Relaxed structures: I4/mcm CoSn2(110) on Fm-3m HgF2(100)

3 cells of CoSn2(110) on 5 of HgF2(100), with [001] along [001]; the film is strained by +3.8% and +2.3% in the plane and −1.5% along its normal. The learned potential PET-MAD placed the film on the substrate, for up to three pairs of terminations. DFT then relaxed up to 6 Å on each side of the interface, with the rest of the substrate held and the rest of the film rigid, and the same atoms of each slab alone.

The interface (18 Co, 80 F, 40 Hg and 36 Sn atoms), relaxed in r2SCAN+rVV10:
174
Lattice="3.9174 3.9174 0 -11.7521 7.8347 0 0 0 48" pbc="T T F"
F -5.895 4.426 6.935
F -1.977 4.426 6.935
F 1.94 4.426 6.935
F -9.812 8.344 6.935
F -5.895 8.344 6.935
Hg -1.966 2.237 8.062
Hg 1.951 2.237 8.062
Hg -5.883 6.154 8.062
Hg -1.966 6.154 8.062
Hg -5.883 10.071 8.062
F -0.007 1.932 9.485
F -1.965 3.822 9.534
F 1.953 3.822 9.534
F -7.842 5.849 9.485
F -3.925 5.849 9.485
F -0.007 5.849 9.485
F -9.799 7.74 9.534
F -5.882 7.74 9.534
F -1.965 7.74 9.534
F -7.842 9.766 9.485
Hg -3.919 3.914 10.887
Hg -0.002 3.914 10.887
Hg -7.837 7.831 10.887
Hg -3.919 7.831 10.887
Hg -7.837 11.748 10.887
F 0 1.959 12.268
F -5.876 3.917 12.268
F -1.959 3.917 12.268
F 1.959 3.917 12.268
F -7.835 5.876 12.268
F -3.917 5.876 12.268
F 0 5.876 12.268
F -9.793 7.835 12.268
F -5.876 7.835 12.268
F -7.835 9.793 12.268
Hg -1.959 1.959 13.653
Hg 1.959 1.959 13.653
Hg -5.876 5.876 13.653
Hg -1.959 5.876 13.653
Hg -5.876 9.793 13.653
F 0 1.959 15.038
F -5.876 3.917 15.038
F -1.959 3.917 15.038
F 1.959 3.917 15.038
F -7.835 5.876 15.038
F -3.917 5.876 15.038
F 0 5.876 15.038
F -9.793 7.835 15.038
F -5.876 7.835 15.038
F -7.835 9.793 15.038
Hg 0 0 16.423
Hg -3.917 3.917 16.423
Hg 0 3.917 16.423
Hg -7.835 7.835 16.423
Hg -3.917 7.835 16.423
F 0 1.959 17.808
F -5.876 3.917 17.808
F -1.959 3.917 17.808
F 1.959 3.917 17.808
F -7.835 5.876 17.808
F -3.917 5.876 17.808
F 0 5.876 17.808
F -9.793 7.835 17.808
F -5.876 7.835 17.808
F -7.835 9.793 17.808
Hg -1.959 1.959 19.193
Hg 1.959 1.959 19.193
Hg -5.876 5.876 19.193
Hg -1.959 5.876 19.193
Hg -5.876 9.793 19.193
F 0 1.959 20.578
F -5.876 3.917 20.578
F -1.959 3.917 20.578
F 1.959 3.917 20.578
F -7.835 5.876 20.578
F -3.917 5.876 20.578
F 0 5.876 20.578
F -9.793 7.835 20.578
F -5.876 7.835 20.578
F -7.835 9.793 20.578
Hg 0 0 21.963
Hg -3.917 3.917 21.963
Hg 0 3.917 21.963
Hg -7.835 7.835 21.963
Hg -3.917 7.835 21.963
F -0.03 1.967 23.342
F -5.84 3.925 23.343
F 1.934 3.926 23.332
F -7.852 5.847 23.291
F -9.796 7.847 23.338
F -5.847 7.789 23.286
F -7.836 9.799 23.29
F -1.976 3.931 23.404
F 0.011 5.871 23.426
F -3.848 5.888 23.532
Hg -5.891 9.76 24.636
Hg 1.915 1.974 24.704
Hg -5.829 5.855 24.669
Hg -1.994 1.879 24.763
Hg -1.941 5.847 24.805
F -7.781 5.857 25.911
F -5.713 7.748 25.965
F -9.892 7.814 26.042
F -7.855 9.737 25.952
F -0.07 1.853 26.098
F -5.733 3.962 26.126
F -2.039 3.744 26.241
F 1.917 3.843 26.164
F -0.138 5.716 26.26
F -3.598 5.903 26.757
Hg -7.718 7.921 27.298
Hg -0.175 3.621 27.57
Hg -11.531 7.741 27.595
Hg -3.778 8.355 27.603
Hg -4.009 3.423 27.779
F -6.047 9.62 27.877
F -5.907 6.14 28.359
F -2.017 1.946 28.541
F -9.668 9.548 28.472
Sn -3.834 5.91 28.832
F -1.737 5.428 28.924
Sn 1.957 3.771 29.262
Sn -8.786 6.618 29.383
Co -0.495 4.348 30.128
Co -2.764 2.7 30.207
Co -3.954 8.026 30.227
Co -7.439 11.245 30.3
Co -6.091 6.105 30.35
Co -9.302 9.111 30.365
Sn -5.286 3.585 30.677
Sn -6.697 8.622 30.707
Sn -0.107 1.966 30.855
Sn -2.263 4.253 32.194
Sn 0.749 5.105 32.269
Sn -4.429 6.441 32.281
Sn -7.543 5.556 32.363
Sn -9.743 7.665 32.379
Sn -8.855 10.716 32.371
Sn -6.624 8.595 33.731
Sn -0.144 2.064 33.784
Sn -1.408 7.258 33.755
Co -2.732 2.705 34.507
Co -0.774 4.665 34.502
Co -5.997 5.971 34.502
Co -4.038 7.928 34.507
Co -9.261 9.234 34.507
Co -7.303 11.194 34.502
Sn 1.837 4.009 35.217
Sn -3.387 5.315 35.217
Sn -8.61 6.621 35.217
Sn 0.955 0.973 36.675
Sn -1.204 3.133 36.677
Sn -6.427 4.439 36.677
Sn -0.351 6.197 36.675
Sn -5.574 7.502 36.675
Sn -7.733 9.662 36.677
Sn 1.838 4.012 38.186
Sn -3.385 5.318 38.186
Sn -8.608 6.623 38.186
Co -2.735 2.711 38.77
Co -0.768 4.664 38.77
Co -5.991 5.97 38.77
Co -4.041 7.934 38.77
Co -9.264 9.24 38.77
Co -7.297 11.193 38.77
Sn -0.116 2.054 39.672
Sn -1.422 7.277 39.672
Sn -6.645 8.582 39.672
Sn -2.251 4.197 41.022
Sn 0.717 5.144 41.02
Sn -7.474 5.503 41.022
Sn -4.506 6.45 41.02
Sn -9.729 7.756 41.02
Sn -8.78 10.726 41.022

The strained slab of I4/mcm CoSn2(110) alone (18 Co and 36 Sn atoms), relaxed in r2SCAN+rVV10:
54
Lattice="3.9174 3.9174 0 -11.7521 7.8347 0 0 0 25.6" pbc="T T F"
Sn 1.885 3.919 6.978
Sn -3.338 5.224 6.978
Sn -8.561 6.53 6.978
Co -2.682 2.609 7.89
Co -0.726 4.568 7.894
Co -5.949 5.874 7.894
Co -3.988 7.832 7.89
Co -9.211 9.138 7.89
Co -7.255 11.097 7.894
Sn -0.07 1.957 8.164
Sn -1.376 7.18 8.164
Sn -6.599 8.486 8.164
Sn -2.237 4.122 9.914
Sn 0.788 5.015 9.914
Sn -7.46 5.428 9.914
Sn -4.435 6.321 9.914
Sn -9.658 7.626 9.914
Sn -8.766 10.651 9.914
Sn -0.072 1.956 11.236
Sn -1.377 7.179 11.236
Sn -6.601 8.485 11.236
Co -2.681 2.609 12.059
Co -0.723 4.569 12.054
Co -5.946 5.875 12.054
Co -3.987 7.832 12.059
Co -9.21 9.138 12.059
Co -7.252 11.098 12.054
Sn 1.887 3.913 12.77
Sn -3.336 5.219 12.77
Sn -8.559 6.525 12.77
Sn -1.153 3.037 14.229
Sn -6.377 4.343 14.229
Sn -0.3 6.101 14.227
Sn -5.523 7.406 14.227
Sn -10.746 8.712 14.227
Sn -7.682 9.566 14.229
Sn 1.889 3.916 15.738
Sn -3.334 5.222 15.738
Sn -8.558 6.527 15.738
Co -2.684 2.615 16.323
Co -0.717 4.568 16.322
Co -5.94 5.874 16.322
Co -3.99 7.838 16.323
Co -9.213 9.144 16.323
Co -7.246 11.097 16.322
Sn -0.065 1.958 17.225
Sn -1.371 7.181 17.225
Sn -6.594 8.487 17.225
Sn -2.2 4.102 18.574
Sn 0.768 5.048 18.572
Sn -7.423 5.407 18.574
Sn -4.455 6.354 18.572
Sn -9.678 7.66 18.572
Sn -8.729 10.631 18.574

The interface (18 Co, 80 F, 40 Hg and 36 Sn atoms), relaxed in r2SCAN+rVV10:
174
Lattice="3.9174 3.9174 0 -11.7521 7.8347 0 0 0 50.4" pbc="T T F"
F -5.895 4.426 7.365
F -1.977 4.426 7.365
F 1.94 4.426 7.365
F -9.812 8.344 7.365
F -5.895 8.344 7.365
Hg -1.966 2.237 8.492
Hg 1.951 2.237 8.492
Hg -5.883 6.154 8.492
Hg -1.966 6.154 8.492
Hg -5.883 10.071 8.492
F -0.007 1.932 9.915
F -7.842 5.849 9.915
F -3.925 5.849 9.915
F -0.007 5.849 9.915
F -7.842 9.766 9.915
F -1.965 3.822 9.963
F 1.953 3.822 9.963
F -9.799 7.74 9.963
F -5.882 7.74 9.963
F -1.965 7.74 9.963
Hg -3.919 3.914 11.316
Hg -0.002 3.914 11.316
Hg -7.837 7.831 11.316
Hg -3.919 7.831 11.316
Hg -7.837 11.748 11.316
F 0 1.959 12.698
F -5.876 3.917 12.698
F -1.959 3.917 12.698
F 1.959 3.917 12.698
F -7.835 5.876 12.698
F -3.917 5.876 12.698
F 0 5.876 12.698
F -9.793 7.835 12.698
F -5.876 7.835 12.698
F -7.835 9.793 12.698
Hg -1.959 1.959 14.083
Hg 1.959 1.959 14.083
Hg -5.876 5.876 14.083
Hg -1.959 5.876 14.083
Hg -5.876 9.793 14.083
F 0 1.959 15.468
F -5.876 3.917 15.468
F -1.959 3.917 15.468
F 1.959 3.917 15.468
F -7.835 5.876 15.468
F -3.917 5.876 15.468
F 0 5.876 15.468
F -9.793 7.835 15.468
F -5.876 7.835 15.468
F -7.835 9.793 15.468
Hg 0 0 16.853
Hg -3.917 3.917 16.853
Hg 0 3.917 16.853
Hg -7.835 7.835 16.853
Hg -3.917 7.835 16.853
F 0 1.959 18.238
F -5.876 3.917 18.238
F -1.959 3.917 18.238
F 1.959 3.917 18.238
F -7.835 5.876 18.238
F -3.917 5.876 18.238
F 0 5.876 18.238
F -9.793 7.835 18.238
F -5.876 7.835 18.238
F -7.835 9.793 18.238
Hg -1.959 1.959 19.623
Hg 1.959 1.959 19.623
Hg -5.876 5.876 19.623
Hg -1.959 5.876 19.623
Hg -5.876 9.793 19.623
F 0 1.959 21.008
F -5.876 3.917 21.008
F -1.959 3.917 21.008
F 1.959 3.917 21.008
F -7.835 5.876 21.008
F -3.917 5.876 21.008
F 0 5.876 21.008
F -9.793 7.835 21.008
F -5.876 7.835 21.008
F -7.835 9.793 21.008
Hg 0 0 22.393
Hg -3.917 3.917 22.393
Hg 0 3.917 22.393
Hg -7.835 7.835 22.393
Hg -3.917 7.835 22.393
F 0.016 1.953 23.742
F -5.877 3.945 23.811
F 1.944 3.88 23.757
F -1.958 3.968 23.837
F -7.873 5.856 23.771
F -3.941 5.904 23.759
F -0.008 5.903 23.771
F -9.776 7.837 23.775
F -7.857 9.811 23.846
F -5.919 7.848 23.863
Hg -1.905 1.97 25.05
Hg -5.994 5.865 25.148
Hg -1.968 5.961 25.121
Hg -9.773 9.786 25.185
Hg -6.018 9.821 25.188
F 2.209 4.008 26.437
F 0.026 2.179 26.452
F -8.079 5.857 26.515
F -4.013 5.866 26.457
F 0.096 5.923 26.484
F -10.051 7.861 26.518
F -1.845 4.09 26.608
F -6.163 7.716 26.697
F -2.097 7.836 26.654
F -7.913 9.721 26.823
Hg -4.193 7.833 27.676
Hg 0.221 4.054 27.841
Hg -3.627 3.976 27.86
Hg -0.007 0.259 28.08
Hg -8.099 7.873 28.15
F -5.616 8.936 29.462
F -5.608 6.094 29.567
F -3.074 7.619 29.602
F -1.203 5.638 29.772
F -9.196 9.866 29.752
Sn -5.025 3.994 30.008
Sn 1.162 3.458 30.197
Sn -9.162 6.828 30.376
Sn 0.03 0.641 30.815
Sn -5.648 6.673 31.641
Sn -0.71 5.335 31.824
Co 1.909 4.613 32.348
Co 0.07 2.71 32.365
Co -5.003 4.005 32.451
Co -8.028 7.105 32.547
Co -6.218 9.112 32.511
Co -3.147 5.932 32.604
Sn -8.855 9.742 32.765
Sn -2.496 3.272 32.919
Sn -3.634 8.505 32.889
Sn -0.278 1.096 34.421
Sn -9.806 6.843 34.445
Sn 0.625 4.114 34.546
Sn -4.607 5.472 34.61
Sn -1.574 6.394 34.611
Sn -6.718 7.706 34.631
Sn -2.422 3.311 35.975
Sn -3.728 8.534 35.975
Sn -8.951 9.84 35.975
Co 0.191 2.659 36.692
Co -5.032 3.965 36.692
Co 2.149 4.619 36.687
Co -3.074 5.925 36.687
Co -8.297 7.231 36.687
Co -6.338 9.188 36.692
Sn -0.464 5.269 37.402
Sn -5.687 6.575 37.402
Sn -10.91 7.881 37.402
Sn -1.365 2.257 38.808
Sn 1.745 3.064 38.84
Sn -3.478 4.37 38.84
Sn -2.671 7.48 38.808
Sn -7.894 8.786 38.808
Sn -4.784 9.593 38.84
Sn -0.481 5.293 40.564
Sn -5.704 6.599 40.564
Sn -10.927 7.905 40.564
Co 0.191 2.665 40.826
Co -5.032 3.97 40.826
Co 2.145 4.617 40.825
Co -3.078 5.922 40.825
Co -8.302 7.228 40.825
Co -6.338 9.194 40.826
Sn -1.882 2.773 42.254
Sn -3.188 7.996 42.254
Sn -8.411 9.302 42.254
Sn 1.34 3.471 43.02
Sn -3.883 4.776 43.02
Sn -9.106 6.082 43.02

The strained slab of I4/mcm CoSn2(110) alone (18 Co and 36 Sn atoms), relaxed in r2SCAN+rVV10:
54
Lattice="3.9174 3.9174 0 -11.7521 7.8347 0 0 0 25.92" pbc="T T F"
Sn -4.205 5.056 6.368
Sn -0.586 1.449 6.568
Sn 0.506 4.274 7.095
Sn -1.523 6.298 7.136
Sn -10.403 7.354 7.515
Sn -5.942 6.8 7.827
Co -5.173 4.207 8.84
Co -3.338 6.004 8.843
Co 0.166 2.54 8.868
Co 2.226 4.645 8.873
Co -8.282 7.256 8.892
Co -6.401 9.142 8.883
Sn -8.966 9.839 9.065
Sn -2.508 3.366 9.154
Sn -3.836 8.601 9.231
Sn 0.537 4.24 10.81
Sn -1.616 6.393 10.786
Sn -0.286 1.146 10.944
Sn -9.905 6.841 10.879
Sn -4.693 5.55 10.953
Sn -6.862 7.727 10.969
Sn -2.508 3.365 12.326
Sn -3.814 8.588 12.326
Sn -9.037 9.894 12.326
Co 0.105 2.713 13.042
Co -5.119 4.019 13.042
Co 2.063 4.673 13.037
Co -3.16 5.979 13.037
Co -8.383 7.285 13.037
Co -6.424 9.242 13.042
Sn -0.55 5.324 13.753
Sn -5.773 6.629 13.753
Sn -10.996 7.935 13.753
Sn -1.451 2.311 15.158
Sn 1.659 3.118 15.19
Sn -3.564 4.424 15.19
Sn -2.757 7.534 15.158
Sn -7.98 8.84 15.158
Sn -4.87 9.647 15.19
Sn -0.567 5.348 16.915
Sn -5.79 6.653 16.915
Sn -11.014 7.959 16.915
Co 0.105 2.719 17.176
Co -5.118 4.025 17.176
Co 2.058 4.671 17.175
Co -3.165 5.977 17.175
Co -8.388 7.283 17.175
Co -6.424 9.248 17.176
Sn -1.969 2.828 18.605
Sn -3.274 8.051 18.605
Sn -8.498 9.356 18.605
Sn 1.254 3.525 19.37
Sn -3.969 4.831 19.37
Sn -9.192 6.136 19.37

The interface (18 Co, 80 F, 40 Hg and 36 Sn atoms), relaxed in r2SCAN+rVV10:
174
Lattice="3.9174 3.9174 0 -11.7521 7.8347 0 0 0 48" pbc="T T F"
F -5.895 4.426 6.651
F -1.977 4.426 6.651
F 1.94 4.426 6.651
F -9.812 8.344 6.651
F -5.895 8.344 6.651
Hg -1.966 2.237 7.778
Hg 1.951 2.237 7.778
Hg -5.883 6.154 7.778
Hg -1.966 6.154 7.778
Hg -5.883 10.071 7.778
F -0.007 1.932 9.201
F -1.965 3.822 9.249
F 1.953 3.822 9.249
F -7.842 5.849 9.201
F -3.925 5.849 9.201
F -0.007 5.849 9.201
F -9.799 7.74 9.249
F -5.882 7.74 9.249
F -1.965 7.74 9.249
F -7.842 9.766 9.201
Hg -3.919 3.914 10.602
Hg -0.002 3.914 10.602
Hg -7.837 7.831 10.602
Hg -3.919 7.831 10.602
Hg -7.837 11.748 10.602
F 0 1.959 11.984
F -5.876 3.917 11.984
F -1.959 3.917 11.984
F 1.959 3.917 11.984
F -7.835 5.876 11.984
F -3.917 5.876 11.984
F 0 5.876 11.984
F -9.793 7.835 11.984
F -5.876 7.835 11.984
F -7.835 9.793 11.984
Hg -1.959 1.959 13.369
Hg 1.959 1.959 13.369
Hg -5.876 5.876 13.369
Hg -1.959 5.876 13.369
Hg -5.876 9.793 13.369
F 0 1.959 14.754
F -5.876 3.917 14.754
F -1.959 3.917 14.754
F 1.959 3.917 14.754
F -7.835 5.876 14.754
F -3.917 5.876 14.754
F 0 5.876 14.754
F -9.793 7.835 14.754
F -5.876 7.835 14.754
F -7.835 9.793 14.754
Hg 0 0 16.139
Hg -3.917 3.917 16.139
Hg 0 3.917 16.139
Hg -7.835 7.835 16.139
Hg -3.917 7.835 16.139
F 0 1.959 17.524
F -5.876 3.917 17.524
F -1.959 3.917 17.524
F 1.959 3.917 17.524
F -7.835 5.876 17.524
F -3.917 5.876 17.524
F 0 5.876 17.524
F -9.793 7.835 17.524
F -5.876 7.835 17.524
F -7.835 9.793 17.524
Hg -1.959 1.959 18.909
Hg 1.959 1.959 18.909
Hg -5.876 5.876 18.909
Hg -1.959 5.876 18.909
Hg -5.876 9.793 18.909
F 0 1.959 20.294
F -5.876 3.917 20.294
F -1.959 3.917 20.294
F 1.959 3.917 20.294
F -7.835 5.876 20.294
F -3.917 5.876 20.294
F 0 5.876 20.294
F -9.793 7.835 20.294
F -5.876 7.835 20.294
F -7.835 9.793 20.294
Hg 0 0 21.679
Hg -3.917 3.917 21.679
Hg 0 3.917 21.679
Hg -7.835 7.835 21.679
Hg -3.917 7.835 21.679
F 0.004 1.96 23.022
F 1.96 3.92 23.035
F -1.961 3.932 23.116
F -7.85 5.882 23.059
F -3.886 5.874 23.054
F -0.001 5.878 23.121
F -9.793 7.828 23.121
F -1.95 7.807 23.058
F -5.876 7.855 23.056
F -7.815 9.793 23.118
Hg -5.863 5.874 24.341
Hg -1.962 1.983 24.414
Hg -9.762 9.78 24.408
Hg -1.917 5.857 24.488
Hg -5.887 9.828 24.489
F 0.028 1.965 25.706
F 1.984 3.925 25.716
F -5.857 3.937 25.781
F -7.808 5.892 25.779
F -3.926 5.872 25.786
F -5.879 7.819 25.781
F -1.919 3.916 25.981
F 0.05 5.909 25.98
F -9.733 7.872 25.976
F -7.825 9.804 25.966
Hg -3.917 7.83 26.927
Hg -0.059 0.075 27.172
Hg 0.103 3.836 27.172
Hg -3.93 3.938 27.332
Hg -7.803 7.812 27.328
F -2.224 6.155 28.049
F -5.576 9.499 28.055
F -2.343 2.537 29.226
F -3.782 7.967 29.214
F -9.2 9.401 29.219
Sn -4.734 4.895 29.733
Sn -6.844 7.001 29.731
Sn -0.307 0.504 29.761
Sn 0.523 3.593 29.762
Sn -1.584 5.685 29.914
Sn -6.052 10.151 29.913
Sn -2.519 2.709 31.272
Sn -3.832 7.905 31.308
Sn -9.027 9.218 31.27
Co 0.108 2.043 31.829
Co 2.06 4.009 31.829
Co -3.223 5.315 31.871
Co -8.342 6.573 31.89
Co -1.245 7.313 31.891
Co -6.423 8.512 31.87
Sn -0.538 4.642 32.677
Sn -5.789 5.948 32.653
Sn -7.094 11.198 32.676
Sn -1.426 1.606 34.106
Sn 1.622 2.476 34.106
Sn -3.618 3.794 34.117
Sn -2.743 6.827 34.129
Sn -7.945 8.116 34.117
Sn -4.91 8.994 34.127
Sn -0.559 4.648 35.577
Sn -5.782 5.954 35.577
Sn -7.088 11.177 35.577
Co 0.095 2.039 36.288
Co 2.054 3.996 36.294
Co -3.17 5.302 36.294
Co -8.393 6.608 36.294
Co -1.211 7.262 36.288
Co -6.434 8.568 36.288
Sn -2.519 2.691 37.086
Sn -3.825 7.914 37.086
Sn -9.049 9.22 37.086
Sn -0.348 0.52 38.419
Sn 0.53 3.559 38.421
Sn -4.693 4.865 38.421
Sn -1.654 5.743 38.419
Sn -6.877 7.049 38.419
Sn -5.998 10.088 38.421
Sn -2.52 2.693 40.132
Sn -3.826 7.916 40.132
Sn -9.049 9.222 40.132
Co 0.093 2.034 40.436
Co 2.05 3.999 40.438
Co -3.173 5.305 40.438
Co -8.396 6.611 40.438
Co -1.213 7.258 40.436
Co -6.436 8.563 40.436
Sn -0.566 4.652 41.321
Sn -5.789 5.957 41.321
Sn -7.095 11.181 41.321

The strained slab of I4/mcm CoSn2(110) alone (18 Co and 36 Sn atoms), relaxed in r2SCAN+rVV10:
54
Lattice="3.9174 3.9174 0 -11.7521 7.8347 0 0 0 25.6" pbc="T T F"
Sn -0.347 0.558 7.008
Sn 0.581 3.545 7.008
Sn -4.642 4.851 7.008
Sn -1.653 5.781 7.008
Sn -6.876 7.087 7.008
Sn -5.948 10.074 7.008
Sn -2.497 2.701 8.371
Sn -3.803 7.924 8.371
Sn -9.026 9.23 8.371
Co 0.116 2.051 9.261
Co 2.076 4.008 9.254
Co -3.147 5.314 9.254
Co -8.37 6.62 9.254
Co -1.19 7.274 9.261
Co -6.413 8.58 9.261
Sn -0.538 4.66 9.818
Sn -5.761 5.966 9.818
Sn -7.067 11.189 9.818
Sn -1.416 1.621 11.368
Sn 1.648 2.476 11.367
Sn -3.575 3.782 11.367
Sn -2.722 6.844 11.368
Sn -7.945 8.15 11.368
Sn -4.881 9.005 11.367
Sn -0.538 4.659 12.823
Sn -5.761 5.965 12.823
Sn -7.067 11.188 12.823
Co 0.116 2.05 13.535
Co 2.075 4.007 13.54
Co -3.148 5.313 13.54
Co -8.371 6.618 13.54
Co -1.19 7.273 13.535
Co -6.413 8.579 13.535
Sn -2.498 2.701 14.332
Sn -3.804 7.924 14.332
Sn -9.027 9.23 14.332
Sn -0.326 0.531 15.665
Sn 0.552 3.569 15.667
Sn -4.671 4.875 15.667
Sn -1.632 5.754 15.665
Sn -6.855 7.06 15.665
Sn -5.977 10.098 15.667
Sn -2.499 2.703 17.378
Sn -3.804 7.926 17.378
Sn -9.028 9.232 17.378
Co 0.114 2.045 17.682
Co 2.072 4.01 17.684
Co -3.151 5.315 17.684
Co -8.375 6.621 17.684
Co -1.192 7.268 17.682
Co -6.415 8.574 17.682
Sn -0.545 4.662 18.567
Sn -5.768 5.968 18.567
Sn -7.074 11.191 18.567
